Relaxed point defects in ZrTiN2S (P63mc)

Each is one defect in a periodic cell, named by the atoms that it adds and removes. Nearby atoms may have rearranged, and its site needn't be the most stable one. Unless it was free, the lattice is the bulk crystal's, which may come from another functional.

One interstitial S atom (N36S19Ti18Zr18, charge -2), loosely relaxed in r2SCAN:
91
Lattice="10.5421 0 0 5.271 9.1297 0 0 0 12.5174" pbc="T T T"
N 10.54 4.051 0.641
N 8.775 7.106 0.641
N 12.305 7.106 0.643
N 1.773 1.026 0.654
N 5.27 1.015 0.698
N 8.766 1.024 0.651
N 3.512 4.061 0.697
N 7.025 4.057 0.694
N 5.268 7.081 0.652
Zr 3.512 2.031 1.232
Zr 7.024 2.029 1.23
Zr 10.538 2.022 1.179
Zr 5.269 5.07 1.23
Zr 8.791 5.078 1.209
Zr 12.283 5.078 1.21
Zr 7.018 8.118 1.181
Zr 10.537 8.101 1.21
Zr 14.06 8.119 1.177
S 10.54 0.004 2.897
S 8.809 3.063 3.034
S 12.275 3.064 3.036
S 7.056 6.097 3.033
S 10.539 6.086 2.973
S 14.027 6.1 3.041
S 8.788 9.102 3.038
S 12.294 9.1 3.04
S 5.271 3.044 3.062
Ti 13.976 8.067 4.841
Ti 10.557 2.123 4.881
Ti 7.118 8.077 4.877
Ti 3.59 2.072 4.99
Ti 6.964 2.071 4.987
Ti 5.28 4.99 4.988
Ti 8.81 5.084 4.995
Ti 12.286 5.082 4.994
Ti 10.545 8.097 4.994
N 1.938 1.124 5.201
N 8.613 1.123 5.191
N 5.289 6.893 5.189
N 5.272 0.997 5.285
N 3.5 4.065 5.285
N 7.047 4.065 5.282
N 10.545 4.167 5.264
N 8.881 7.048 5.264
N 12.201 7.044 5.265
S 15.793 9.112 5.642
N 3.532 2.04 7.007
N 7.019 2.036 7.001
N 10.547 2.182 6.974
N 5.274 5.061 7.001
N 8.764 5.061 6.988
N 12.322 5.058 6.986
N 7.167 8.05 6.977
N 13.919 8.034 6.979
N 10.541 8.143 6.986
Zr 1.74 1.007 7.429
Zr 8.81 0.999 7.424
Zr 5.273 7.135 7.423
Zr 5.276 1.022 7.515
Zr 3.523 4.061 7.515
Zr 7.027 4.058 7.513
Zr 10.545 4.107 7.518
Zr 8.828 7.082 7.52
Zr 12.259 7.079 7.516
S 0.002 0.001 9.276
S 3.509 0.008 9.369
S 7.034 0.006 9.366
S 1.761 3.034 9.365
S 5.274 3.044 9.371
S 8.783 3.031 9.363
S 3.524 6.087 9.367
S 7.017 6.091 9.364
S 10.54 6.083 9.407
Ti 1.768 1.018 11.186
Ti 5.267 1.01 11.217
Ti 8.767 1.018 11.183
Ti 7.022 4.05 11.214
Ti 10.537 4.046 11.186
Ti 3.513 4.052 11.216
Ti 5.267 7.077 11.184
Ti 8.773 7.099 11.186
Ti 12.301 7.097 11.187
N 3.527 2.037 11.528
N 7.012 2.034 11.525
N 10.54 2.003 11.492
N 5.27 5.055 11.526
N 8.773 5.065 11.507
N 12.304 5.067 11.51
N 7.003 8.126 11.493
N 10.54 8.122 11.51
N 14.075 8.125 11.491

One interstitial Zr atom (N36S18Ti18Zr19, charge +4), loosely relaxed in r2SCAN:
91
Lattice="10.5421 0 0 5.271 9.1297 0 0 0 12.5174" pbc="T T T"
N 1.704 0.985 0.595
N 8.842 0.986 0.593
N 5.273 7.16 0.594
N 5.273 1.013 0.723
N 3.513 4.062 0.725
N 7.029 4.059 0.721
N 10.543 4.067 0.715
N 8.79 7.101 0.714
N 12.296 7.101 0.712
Zr 3.494 2.019 1.287
Zr 7.048 2.017 1.286
Zr 5.27 5.093 1.288
Zr 8.786 5.075 1.27
Zr 12.295 5.076 1.273
Zr 10.541 8.111 1.274
Zr 10.542 2.113 1.363
Zr 7.096 8.076 1.364
Zr 13.986 8.074 1.359
S 0.001 0.001 3.085
S 3.518 0.011 3.104
S 7.026 0.01 3.105
S 1.768 3.041 3.103
S 5.272 3.043 3.08
S 8.773 3.042 3.101
S 3.522 6.081 3.106
S 7.02 6.079 3.102
S 10.542 6.088 3.096
Ti 3.526 2.033 4.961
Ti 7.024 2.033 4.962
Ti 10.546 2.026 4.973
Ti 5.274 5.066 4.963
Ti 8.792 5.076 4.977
Ti 12.297 5.074 4.976
Ti 7.028 8.118 4.974
Ti 10.546 8.109 4.976
Ti 14.062 8.118 4.972
N 1.741 1.003 5.261
N 5.273 1.029 5.264
N 8.806 1.002 5.26
N 3.527 4.05 5.264
N 7.016 4.052 5.266
N 10.542 4.075 5.274
N 5.272 7.125 5.262
N 8.8 7.09 5.275
N 12.281 7.09 5.275
N 7.044 2.019 6.948
N 5.269 5.093 6.948
N 3.499 2.019 6.95
N 10.542 2.052 6.964
N 8.769 5.064 6.977
N 12.314 5.061 6.977
N 7.047 8.104 6.967
N 10.54 8.133 6.977
N 14.032 8.102 6.966
Zr 8.795 1.012 7.449
Zr 1.751 1.012 7.45
Zr 5.273 1.049 7.472
Zr 3.544 4.044 7.473
Zr 7.003 4.045 7.473
Zr 10.543 4.081 7.48
Zr 5.272 7.112 7.452
Zr 8.806 7.093 7.48
Zr 12.28 7.09 7.479
S 10.537 0.001 9.257
S 5.272 3.043 9.292
S 3.542 0.027 9.383
S 7 0.023 9.387
S 1.793 3.052 9.38
S 8.749 3.052 9.379
S 7.018 6.05 9.381
S 3.52 6.05 9.388
S 10.543 6.086 9.351
Ti 2.16 1.244 10.956
Ti 8.388 1.241 10.958
Ti 5.271 6.648 10.972
Ti 5.272 0.94 11.242
Ti 3.455 4.092 11.243
Ti 7.078 4.086 11.245
Ti 10.541 4.056 11.241
Ti 8.779 7.099 11.24
Ti 12.311 7.104 11.233
N 10.541 2.074 11.46
N 8.785 5.073 11.546
N 12.303 5.07 11.544
N 7.059 8.088 11.461
N 10.543 8.119 11.543
N 14.029 8.094 11.465
N 3.639 2.102 11.56
N 6.906 2.101 11.556
N 5.274 4.927 11.553
Zr 0.007 0.011 11.794

One interstitial Zr atom (N36S18Ti18Zr19, charge +3, atomic moments summing to 0.9 μB), loosely relaxed in r2SCAN:
91
Lattice="10.5421 0 0 5.271 9.1297 0 0 0 12.5174" pbc="T T T"
N 1.691 0.977 0.641
N 8.843 0.983 0.611
N 5.271 7.16 0.608
N 5.278 1.022 0.728
N 3.522 4.062 0.728
N 7.024 4.056 0.723
N 10.542 4.078 0.726
N 8.799 7.095 0.725
N 12.282 7.094 0.72
Zr 3.48 2.01 1.263
Zr 7.053 2.013 1.278
Zr 5.269 5.097 1.283
Zr 8.784 5.075 1.266
Zr 12.298 5.071 1.267
Zr 10.539 8.118 1.266
Zr 13.977 8.068 1.347
Zr 10.542 2.12 1.373
Zr 7.102 8.072 1.369
S 3.525 0.008 3.106
S 7.028 0.008 3.103
S 1.771 3.049 3.106
S 5.273 3.043 3.081
S 8.77 3.047 3.104
S 3.522 6.082 3.104
S 7.022 6.074 3.104
S 10.542 6.088 3.109
S 15.805 9.125 3.106
Ti 3.532 2.036 4.952
Ti 7.026 2.035 4.96
Ti 10.547 2.025 4.976
Ti 5.277 5.066 4.962
Ti 8.796 5.078 4.979
Ti 12.299 5.077 4.97
Ti 7.028 8.12 4.976
Ti 10.549 8.108 4.968
Ti 14.069 8.12 4.97
N 1.747 1.007 5.26
N 5.278 1.026 5.258
N 8.803 1.007 5.263
N 3.527 4.056 5.259
N 7.023 4.057 5.266
N 10.543 4.07 5.274
N 5.274 7.12 5.265
N 8.795 7.095 5.274
N 12.292 7.096 5.27
N 3.507 2.026 6.935
N 7.044 2.025 6.944
N 5.273 5.092 6.946
N 10.543 2.047 6.963
N 8.776 5.069 6.979
N 12.313 5.07 6.967
N 7.042 8.108 6.966
N 10.546 8.128 6.964
N 14.041 8.108 6.966
Zr 1.76 1.019 7.45
Zr 5.273 1.045 7.468
Zr 8.794 1.015 7.452
Zr 3.54 4.046 7.47
Zr 7.008 4.049 7.474
Zr 10.55 4.08 7.482
Zr 5.274 7.113 7.455
Zr 8.807 7.101 7.481
Zr 12.285 7.095 7.477
S 3.552 0.022 9.335
S 10.543 0.006 9.285
S 5.275 3.044 9.291
S 1.792 3.063 9.337
S 10.545 6.088 9.349
S 6.991 0.025 9.363
S 8.757 3.054 9.37
S 3.519 6.045 9.372
S 7.021 6.055 9.374
Ti 2.091 1.204 10.926
Ti 8.405 1.222 10.955
Ti 5.266 6.663 10.974
Ti 10.543 4.044 11.242
Ti 8.774 7.106 11.241
Ti 12.308 7.102 11.233
Ti 5.255 0.962 11.251
Ti 3.461 4.065 11.251
Ti 7.077 4.082 11.253
N 10.541 2.086 11.477
N 5.272 4.931 11.548
N 8.781 5.07 11.547
N 12.307 5.06 11.545
N 7.072 8.083 11.474
N 10.536 8.128 11.545
N 14.01 8.087 11.459
N 3.612 2.084 11.563
N 6.912 2.093 11.551
Zr 0.008 0.009 11.869

One interstitial Ti atom (N36S18Ti19Zr18, charge +4), loosely relaxed in r2SCAN:
91
Lattice="10.5421 0 0 5.271 9.1297 0 0 0 12.5174" pbc="T T T"
N 5.286 1.001 0.626
N 8.767 1.001 0.626
N 3.509 4.082 0.624
N 7.028 4.059 0.647
N 10.546 4.082 0.623
N 5.248 7.093 0.624
N 8.807 7.095 0.626
N 12.298 7.102 0.604
N 1.755 1.013 0.964
Zr 3.59 2.075 1.094
Zr 10.458 2.076 1.092
Zr 12.296 5.108 1.131
Zr 7.024 8.019 1.09
Zr 10.571 8.097 1.131
Zr 14.02 8.096 1.131
Zr 7.025 2.03 1.192
Zr 5.269 5.07 1.192
Zr 8.781 5.071 1.193
S 5.265 3.04 3.037
S 8.794 3.039 3.039
S 7.029 6.095 3.039
S 12.306 3.213 3.066
S 10.55 6.091 3.057
S 14.05 6.088 3.053
S 15.655 9.039 3.069
S 8.936 9.05 3.074
S 12.297 9.125 3.052
Ti 1.748 1.007 3.26
Ti 7.029 2.046 4.947
Ti 5.29 5.059 4.946
Ti 8.77 5.059 4.948
Ti 3.699 2.133 5.049
Ti 12.301 5.109 4.978
Ti 10.577 8.093 4.977
Ti 14.028 8.094 4.98
N 1.752 1.019 5.121
Ti 10.36 2.133 5.06
Ti 7.031 7.899 5.054
N 5.306 1.035 5.271
N 8.752 1.037 5.273
N 3.549 4.077 5.271
N 7.028 4.056 5.251
N 10.508 4.076 5.273
N 5.273 7.061 5.271
N 8.788 7.062 5.272
N 12.303 7.101 5.265
N 3.502 2.023 6.949
N 12.299 5.074 6.938
N 10.545 8.116 6.938
N 14.057 8.116 6.938
N 7.027 2.035 6.96
N 10.55 2.025 6.958
N 5.275 5.071 6.959
N 8.778 5.071 6.958
N 7.028 8.13 6.951
Zr 1.758 1.019 7.518
Zr 5.289 1.015 7.514
Zr 8.767 1.015 7.517
Zr 3.522 4.077 7.513
Zr 7.029 4.06 7.508
Zr 10.536 4.079 7.515
Zr 5.263 7.09 7.516
Zr 8.798 7.091 7.514
Zr 12.302 7.104 7.504
S 0.006 0.003 9.32
S 3.509 0.003 9.318
S 1.757 3.039 9.317
S 5.257 3.036 9.335
S 8.795 3.039 9.337
S 7.028 6.1 9.335
S 10.546 6.09 9.316
S 14.054 6.089 9.317
S 12.299 9.127 9.318
Ti 1.755 1.009 11.149
Ti 3.508 4.072 11.15
Ti 5.25 7.088 11.149
Ti 12.297 7.098 11.124
Ti 5.283 0.999 11.151
Ti 8.769 0.998 11.151
Ti 7.024 4.053 11.175
Ti 10.541 4.074 11.151
Ti 8.801 7.088 11.151
N 12.298 5.082 11.448
N 10.55 8.111 11.449
N 14.047 8.11 11.448
N 3.467 2.004 11.49
N 7.026 2.019 11.47
N 10.585 2.004 11.488
N 5.264 5.074 11.468
N 8.791 5.076 11.469
N 7.029 8.161 11.488

One interstitial Ti atom (N36S18Ti19Zr18, charge +3, atomic moments summing to 0.8 μB), loosely relaxed in r2SCAN:
91
Lattice="10.5421 0 0 5.271 9.1297 0 0 0 12.5174" pbc="T T T"
N 5.288 1.001 0.622
N 8.766 1 0.621
N 3.511 4.079 0.624
N 7.028 4.059 0.648
N 10.544 4.08 0.624
N 5.246 7.09 0.62
N 8.808 7.091 0.621
N 12.297 7.091 0.603
N 1.755 1.009 0.934
Zr 3.592 2.073 1.102
Zr 10.457 2.074 1.098
Zr 12.295 5.094 1.145
Zr 7.025 8.018 1.088
Zr 10.571 8.094 1.132
Zr 14.018 8.092 1.13
Zr 7.026 2.028 1.193
Zr 5.268 5.069 1.195
Zr 8.782 5.069 1.197
S 5.264 3.041 3.038
S 8.793 3.039 3.038
S 7.028 6.099 3.037
S 10.552 6.083 3.047
S 14.047 6.082 3.049
S 12.297 9.124 3.043
S 12.307 3.179 3.082
S 8.973 9.036 3.061
S 15.615 9.024 3.055
Ti 1.744 0.916 3.205
Ti 7.031 2.046 4.953
Ti 3.653 2.128 5.046
Ti 5.289 5.077 4.954
Ti 8.773 5.078 4.958
Ti 12.303 5.1 4.971
Ti 10.573 8.102 4.98
Ti 14.031 8.101 4.982
Ti 10.409 2.128 5.058
Ti 7.031 7.973 5.052
N 1.751 1.027 5.16
N 7.029 4.067 5.249
N 5.299 1.036 5.269
N 8.76 1.036 5.271
N 3.546 4.082 5.273
N 10.514 4.082 5.277
N 5.27 7.082 5.274
N 8.791 7.083 5.275
N 12.301 7.103 5.261
N 12.301 5.075 6.94
N 10.547 8.121 6.945
N 14.054 8.12 6.945
N 3.512 2.028 6.961
N 7.027 2.042 6.957
N 10.54 2.03 6.972
N 5.276 5.077 6.959
N 8.779 5.078 6.959
N 7.028 8.126 6.985
Zr 1.758 1.02 7.5
Zr 5.288 1.02 7.506
Zr 8.769 1.019 7.51
Zr 3.523 4.078 7.509
Zr 7.029 4.067 7.5
Zr 10.538 4.08 7.512
Zr 5.265 7.1 7.514
Zr 8.796 7.101 7.513
Zr 12.302 7.106 7.495
S 0.003 0.006 9.326
S 3.511 0.007 9.323
S 7.028 -0.001 9.318
S 1.758 3.037 9.319
S 5.261 3.04 9.335
S 8.792 3.043 9.336
S 7.029 6.093 9.341
S 10.548 6.089 9.319
S 14.052 6.088 9.32
Ti 5.283 0.999 11.149
Ti 8.768 0.998 11.147
Ti 5.249 7.084 11.145
Ti 8.802 7.084 11.147
Ti 12.296 7.091 11.126
Ti 1.755 1.007 11.166
Ti 3.509 4.07 11.152
Ti 7.025 4.052 11.173
Ti 10.541 4.071 11.151
N 10.552 8.11 11.448
N 14.044 8.108 11.447
N 3.472 2.004 11.491
N 7.027 2.021 11.469
N 10.58 2.005 11.488
N 5.265 5.071 11.47
N 8.79 5.072 11.471
N 12.299 5.072 11.453
N 7.028 8.15 11.482

N in place of one S atom (N37S17Ti18Zr18, charge -1), loosely relaxed in r2SCAN:
90
Lattice="10.5421 0 0 5.271 9.1297 0 0 0 12.5174" pbc="T T T"
N 1.85 1.066 0.631
N 8.691 1.069 0.631
N 5.272 6.992 0.63
N 5.271 0.985 0.688
N 10.542 4.02 0.709
N 3.491 4.069 0.688
N 7.051 4.07 0.689
N 8.753 7.116 0.708
N 12.329 7.116 0.711
Zr 3.537 2.04 1.208
Zr 7 2.04 1.208
Zr 5.269 5.041 1.208
Zr 8.802 5.08 1.22
Zr 12.28 5.078 1.222
Zr 10.539 8.093 1.223
Zr 10.54 1.856 1.289
Zr 6.878 8.198 1.293
Zr 14.204 8.2 1.298
N 5.271 9.126 2.333
S 3.49 0.007 3.103
S 7.052 0.009 3.103
S 1.753 3.015 3.103
S 5.273 3.043 3.066
S 8.794 3.015 3.103
S 3.537 6.102 3.102
S 7.009 6.106 3.103
S 10.543 6.085 3.067
Ti 3.506 2.021 4.899
Ti 7.044 2.022 4.898
Ti 5.277 5.084 4.897
Ti 10.545 2.058 4.984
Ti 8.793 5.071 4.951
Ti 12.304 5.071 4.952
Ti 7.058 8.1 4.984
Ti 10.547 8.113 4.953
Ti 14.035 8.101 4.983
N 1.664 0.96 5.203
N 5.272 1.043 5.234
N 8.882 0.961 5.203
N 3.541 4.044 5.233
N 7.008 4.044 5.23
N 5.275 7.211 5.203
N 10.545 4.098 5.27
N 8.823 7.08 5.271
N 12.268 7.081 5.269
N 3.476 2.007 6.888
N 7.067 2.007 6.886
N 10.544 2.059 6.948
N 5.273 5.117 6.884
N 8.766 5.06 6.942
N 12.321 5.06 6.94
N 7.056 8.101 6.947
N 10.544 8.14 6.94
N 14.032 8.103 6.944
Zr 1.747 1.009 7.473
Zr 5.274 1.037 7.451
Zr 8.802 1.011 7.473
Zr 7.014 4.05 7.451
Zr 3.535 4.051 7.451
Zr 10.545 4.083 7.503
Zr 5.274 7.119 7.471
Zr 8.808 7.092 7.503
Zr 12.283 7.092 7.502
S 5.273 3.043 9.219
S 3.516 0.009 9.326
S 7.028 0.009 9.324
S 1.768 3.038 9.328
S 8.777 3.037 9.325
S 3.525 6.08 9.323
S 7.019 6.08 9.323
S 10.544 6.085 9.28
S 5.272 9.128 9.269
Ti 1.761 1.01 11.201
Ti 5.27 1.01 11.214
Ti 8.779 1.01 11.203
Ti 3.517 4.051 11.213
Ti 7.025 4.05 11.213
Ti 5.27 7.092 11.203
Ti 10.543 4.029 11.275
Ti 8.767 7.106 11.275
Ti 12.316 7.105 11.28
N 10.542 1.964 11.517
N 3.587 2.065 11.485
N 6.954 2.066 11.486
N 5.271 4.988 11.484
N 8.817 5.086 11.522
N 12.266 5.087 11.524
N 6.975 8.143 11.516
N 10.542 8.072 11.524
N 14.107 8.143 11.518

N in place of one Zr atom (N37S18Ti18Zr17, charge +1), loosely relaxed in r2SCAN:
90
Lattice="10.5421 0 0 5.271 9.1297 0 0 0 12.5174" pbc="T T T"
N 10.043 2.318 0.223
N 1.828 0.972 0.612
N 9.105 1.472 0.618
N 10.312 3.546 0.633
N 5.301 1.021 0.7
N 3.488 4.072 0.681
N 7.016 4.061 0.698
N 5.242 7.115 0.682
N 8.79 7.07 0.701
N 12.384 7.052 0.7
Zr 3.482 2.007 1.238
Zr 12.263 4.974 1.219
Zr 5.245 5.088 1.247
Zr 10.573 8.095 1.224
Zr 7.028 8.151 1.237
Zr 14.119 8.191 1.22
Zr 7.031 2.073 1.285
Zr 8.745 5.046 1.29
S 7.1 0.029 2.968
S 10.553 6.002 2.964
S 14.038 6.094 3.042
S 10.541 0.001 3.129
S 1.756 3.038 3.128
S 5.266 3.049 3.066
S 7.017 6.084 3.065
S 8.811 9.112 3.06
S 8.735 3.067 3.233
Ti 10.55 2.028 4.833
Ti 3.513 2.042 4.943
Ti 12.321 5.047 4.931
Ti 7.019 8.119 4.941
Ti 14.09 8.113 4.928
Ti 7.041 2.068 4.959
Ti 8.76 5.043 4.959
Ti 5.264 5.08 4.996
Ti 10.533 8.125 5.003
N 1.79 0.996 5.248
N 8.759 0.982 5.242
N 10.559 4.09 5.241
N 12.266 7.119 5.224
N 5.29 1.014 5.253
N 3.537 4.064 5.282
N 6.974 4.089 5.306
N 5.277 7.081 5.28
N 8.8 7.087 5.253
N 10.547 2.023 6.895
N 12.316 5.082 6.945
N 14.056 8.095 6.947
N 3.519 2.033 6.96
N 7.041 2.042 6.959
N 5.25 5.087 7.004
N 8.783 5.055 6.955
N 7.028 8.11 6.957
N 10.533 8.123 6.972
Zr 8.799 1.01 7.427
Zr 10.557 4.048 7.428
Zr 1.757 1.018 7.463
Zr 5.279 1.033 7.483
Zr 3.512 4.058 7.503
Zr 7.016 4.069 7.504
Zr 5.273 7.109 7.501
Zr 8.778 7.091 7.479
Zr 12.302 7.102 7.463
S 7.031 0.003 9.333
S 10.54 0.004 9.349
S 8.802 3.034 9.334
S 12.292 3.041 9.343
S 10.54 6.08 9.33
S 5.297 3.042 9.365
S 7.048 6.066 9.368
S 14.029 6.1 9.438
S 8.8 9.119 9.37
Ti 8.723 0.984 11.017
Ti 10.534 4.128 11.014
Ti 5.304 1.013 11.234
Ti 3.531 4.028 11.219
Ti 7.028 4.05 11.223
Ti 5.298 7.102 11.216
Ti 8.797 7.065 11.236
Ti 1.868 0.948 11.266
Ti 12.282 7.108 11.259
N 10.55 2.028 11.499
N 3.583 2.056 11.513
N 5.29 5.055 11.533
N 7.034 8.037 11.513
N 10.571 8.092 11.543
N 7.076 1.993 11.551
N 8.842 5.04 11.558
N 12.145 5.03 11.584
N 14.018 8.265 11.582

N in place of one Zr atom (N37S18Ti18Zr17, charge -1), loosely relaxed in r2SCAN:
90
Lattice="10.5421 0 0 5.271 9.1297 0 0 0 12.5174" pbc="T T T"
N 10.555 2.516 0.423
N 10.53 3.82 0.513
N 1.868 0.943 0.622
N 8.687 0.952 0.624
N 5.272 1.019 0.7
N 3.492 4.074 0.695
N 7.046 4.07 0.696
N 5.263 7.085 0.696
N 8.777 7.065 0.705
N 12.3 7.061 0.706
Zr 3.488 2.017 1.244
Zr 7.055 2.014 1.243
Zr 8.782 5.042 1.243
Zr 12.294 5.037 1.249
Zr 5.267 5.067 1.24
Zr 7.012 8.133 1.231
Zr 10.538 8.11 1.221
Zr 14.06 8.137 1.235
S 10.54 6.034 3.008
S 1.767 3.046 3.14
S 5.271 3.049 3.088
S 8.775 3.048 3.147
S 3.505 6.069 3.072
S 7.034 6.07 3.07
S 8.789 9.121 3.072
S 12.294 9.122 3.07
S 5.27 9.114 3.157
Ti 10.549 2.018 4.833
Ti 3.509 2.048 4.944
Ti 7.043 2.049 4.942
Ti 8.77 5.045 4.93
Ti 12.321 5.047 4.934
Ti 7.005 8.122 4.928
Ti 14.085 8.123 4.93
Ti 5.274 5.066 4.984
Ti 10.544 8.133 4.971
N 10.547 4.081 5.234
N 8.793 7.103 5.244
N 12.287 7.105 5.244
N 1.779 1.005 5.251
N 5.272 1.024 5.265
N 8.763 1.001 5.251
N 3.539 4.068 5.29
N 7.003 4.069 5.288
N 5.27 7.067 5.279
N 10.541 2.026 6.901
N 8.783 5.072 6.934
N 12.303 5.075 6.939
N 7.015 8.118 6.947
N 14.065 8.116 6.95
N 3.505 2.034 6.959
N 7.036 2.034 6.956
N 5.271 5.076 6.981
N 10.538 8.124 6.955
Zr 10.544 4.051 7.42
Zr 1.747 1.022 7.466
Zr 5.273 1.031 7.483
Zr 8.795 1.021 7.466
Zr 3.515 4.064 7.496
Zr 7.03 4.063 7.494
Zr 5.271 7.101 7.499
Zr 8.773 7.105 7.456
Zr 12.309 7.107 7.459
S 5.272 3.045 9.326
S 8.806 3.049 9.333
S 12.279 3.049 9.332
S 7.037 6.075 9.336
S 10.539 6.111 9.306
S 14.043 6.076 9.343
S 8.785 9.127 9.35
S 12.296 9.129 9.34
S 10.54 0.036 9.384
Ti 10.54 4.195 10.969
Ti 5.273 1.031 11.228
Ti 3.518 4.039 11.222
Ti 7.021 4.041 11.221
Ti 5.266 7.076 11.228
Ti 8.782 7.088 11.233
Ti 12.291 7.091 11.237
Ti 1.825 0.949 11.274
Ti 8.72 0.953 11.277
N 3.55 2.068 11.507
N 6.995 2.06 11.507
N 5.273 5.041 11.527
N 8.822 5.066 11.526
N 12.247 5.061 11.531
N 7.025 8.049 11.508
N 10.542 8.111 11.533
N 14.043 8.058 11.509
N 10.553 2.156 11.624

N in place of one Zr atom (N37S18Ti18Zr17, charge -3), loosely relaxed in r2SCAN:
90
Lattice="10.5421 0 0 5.271 9.1297 0 0 0 12.5174" pbc="T T T"
N 9.404 2.149 0.099
N 8.992 0.95 0.618
N 10.628 4.271 0.604
N 1.766 1.008 0.723
N 5.292 1.031 0.726
N 3.54 4.041 0.714
N 7.019 4.031 0.696
N 5.295 7.068 0.708
N 8.76 7.077 0.717
N 12.319 7.132 0.695
Zr 7.129 2.008 1.189
Zr 5.29 5.046 1.25
Zr 8.843 5.001 1.208
Zr 12.329 5.084 1.237
Zr 10.538 8.108 1.216
Zr 14.116 8.131 1.203
Zr 3.473 2.01 1.26
Zr 7.015 8.156 1.255
S 7.067 -0.001 3.031
S 5.305 3.024 3.085
S 8.793 3.033 3.138
S 3.54 6.095 3.084
S 7.041 6.065 3.106
S 10.552 6.091 3.079
S 8.795 9.117 3.078
S 1.78 3.06 3.184
S 5.283 9.099 3.188
Ti 10.56 2.027 4.842
Ti 3.508 2.044 4.943
Ti 7.047 2.04 4.923
Ti 8.781 5.047 4.932
Ti 12.316 5.044 4.925
Ti 7.006 8.11 4.939
Ti 14.098 8.109 4.914
Ti 5.294 5.062 4.974
Ti 10.541 8.096 4.959
N 8.765 0.999 5.242
N 12.303 7.086 5.242
N 1.78 0.997 5.26
N 5.265 0.999 5.253
N 3.556 4.072 5.285
N 7.023 4.055 5.288
N 10.535 4.072 5.251
N 5.277 7.061 5.289
N 8.79 7.1 5.265
N 7.021 2.02 6.934
N 10.541 2.027 6.898
N 12.297 5.049 6.936
N 8.784 5.07 6.949
N 7.02 8.112 6.948
N 10.554 8.101 6.945
N 14.058 8.111 6.919
N 3.502 2.033 6.951
N 5.283 5.063 6.971
Zr 8.79 1.013 7.441
Zr 1.747 1.013 7.484
Zr 5.262 1.01 7.471
Zr 7.033 4.048 7.494
Zr 10.539 4.045 7.466
Zr 3.522 4.06 7.494
Zr 5.267 7.098 7.492
Zr 8.783 7.105 7.482
Zr 12.317 7.084 7.457
S 10.515 0.012 9.307
S 5.258 3.031 9.317
S 8.763 3.036 9.31
S 3.525 6.073 9.274
S 7.023 6.093 9.329
S 10.551 6.083 9.334
S 8.786 9.123 9.294
S 12.296 9.106 9.315
S 12.248 3.024 9.377
Ti 8.711 0.968 11.075
Ti 3.538 4.044 11.245
Ti 7.02 4.018 11.233
Ti 10.563 4.175 11.249
Ti 5.274 7.067 11.231
Ti 12.334 7.089 11.227
Ti 5.235 1.001 11.261
Ti 8.754 7.103 11.255
Ti 1.745 1.011 11.392
N 3.507 2.024 11.543
N 6.943 2.002 11.496
N 5.282 5.043 11.524
N 8.749 5.086 11.503
N 12.419 5.12 11.487
N 14.097 8.014 11.476
N 7.011 8.122 11.533
N 10.513 8.101 11.537
N 10.4 2.055 11.607

N in place of one Zr atom (N37S18Ti18Zr17, charge -5), loosely relaxed in r2SCAN:
90
Lattice="10.5421 0 0 5.271 9.1297 0 0 0 12.5174" pbc="T T T"
N 10.055 0.393 0.319
N 5.349 1.036 0.7
N 1.916 1.117 0.705
N 8.988 1.086 0.708
N 7.043 4.028 0.724
N 3.511 4.072 0.715
N 10.475 4.171 0.675
N 5.25 6.981 0.739
N 12.218 7.049 0.712
N 8.659 7.179 0.739
Zr 7.199 1.982 1.191
Zr 3.571 2.052 1.243
Zr 12.221 5.003 1.227
Zr 8.773 5.102 1.227
Zr 10.489 8.126 1.199
Zr 14.028 8.082 1.234
Zr 6.857 8.306 1.22
Zr 5.28 5.016 1.256
S 12.308 9.123 3.036
S 3.507 0.027 3.083
S 5.32 3.028 3.112
S 7 6.107 3.127
S 10.505 6.113 3.093
S 14.038 6.082 3.091
S 1.771 3.066 3.184
S 8.777 3.061 3.188
S 15.793 9.112 3.231
Ti 10.545 2.053 4.848
Ti 3.517 2.048 4.912
Ti 7.052 2.063 4.926
Ti 8.769 5.076 4.929
Ti 12.321 5.058 4.912
Ti 6.992 8.129 4.941
Ti 14.07 8.123 4.941
Ti 5.29 5.087 4.975
Ti 10.537 8.122 4.954
N 5.293 0.999 5.245
N 10.544 4.094 5.246
N 12.29 7.117 5.246
N 1.779 1.022 5.251
N 8.75 1.008 5.253
N 3.556 4.078 5.267
N 7.019 4.086 5.292
N 5.248 7.076 5.298
N 8.765 7.131 5.264
N 3.533 2.028 6.901
N 7.023 2.048 6.927
N 10.53 2.039 6.882
N 8.791 5.092 6.932
N 12.311 5.082 6.902
N 6.998 8.132 6.939
N 10.536 8.113 6.937
N 14.043 8.126 6.937
N 5.283 5.081 6.965
Zr 1.757 1.043 7.462
Zr 5.278 1.018 7.468
Zr 8.784 1.031 7.46
Zr 3.522 4.059 7.468
Zr 7.038 4.075 7.494
Zr 10.556 4.066 7.458
Zr 5.255 7.109 7.5
Zr 8.767 7.122 7.481
Zr 12.295 7.102 7.471
S 1.809 3.063 9.2
S 3.496 0.012 9.28
S 7.019 0.006 9.308
S 10.504 0.018 9.284
S 5.291 3.042 9.29
S 8.775 3.072 9.266
S 3.51 6.065 9.274
S 7.01 6.119 9.302
S 10.545 6.089 9.296
Ti 9.009 1.046 11.194
Ti 3.542 4.055 11.245
Ti 12.255 7.067 11.25
Ti 5.33 1.049 11.251
N 10.626 2.228 11.268
Ti 7.035 4.043 11.257
Ti 10.524 4.122 11.282
Ti 5.208 7.091 11.304
Ti 8.674 7.16 11.298
Ti 1.709 1.132 11.366
N 3.597 2.08 11.493
N 7.085 2.053 11.509
N 5.282 5.035 11.524
N 12.336 5.037 11.506
N 8.689 5.157 11.52
N 13.954 7.944 11.483
N 10.458 8.136 11.534
N 6.922 8.173 11.533
